Relaxed structures: Pd5In3 with Al on 6 of 12 In sites

The cell and atoms relaxed within their starting symmetry. The learned potential PET-MAD chose the sites of any additives.

The crystal (Al6In6Pd20), relaxed in r2SCAN:
{"group": "Cm", "cell": {"a": 11.039, "b": 8.32, "c": 12.101, "beta": 116.68}, "sites": [["Al", "2a", 0.2581, 0, 0.8554], ["Al", "2a", 0.4044, 0, 0.6454], ["Al", "4b", 0.0012, 0.2487, 0.5009], ["Al", "4b", 0.0037, 0.2509, 0.9988], ["In", "2a", 0.0947, 0, 0.3582], ["In", "2a", 0.0953, 0.5, 0.3581], ["In", "2a", 0.2375, 0.5, 0.1393], ["In", "2a", 0.2389, 0, 0.1441], ["In", "2a", 0.2638, 0.5, 0.8542], ["In", "2a", 0.4019, 0.5, 0.6454], ["Pd", "2a", 0.0376, 0.5, 0.8925], ["Pd", "2a", 0.0443, 0, 0.8957], ["Pd", "2a", 0.1362, 0.5, 0.6014], ["Pd", "2a", 0.1484, 0, 0.6103], ["Pd", "2a", 0.3606, 0.5, 0.4014], ["Pd", "2a", 0.3618, 0, 0.4055], ["Pd", "2a", 0.4585, 0, 0.0946], ["Pd", "2a", 0.4611, 0.5, 0.0982], ["Pd", "4b", 0.0718, 0.2545, 0.732], ["Pd", "4b", 0.1531, 0.2515, 0.2362], ["Pd", "4b", 0.2533, 0.2427, 0.9913], ["Pd", "4b", 0.2585, 0.2428, 0.5088], ["Pd", "4b", 0.3402, 0.2343, 0.7688], ["Pd", "4b", 0.4167, 0.2501, 0.2635]]}
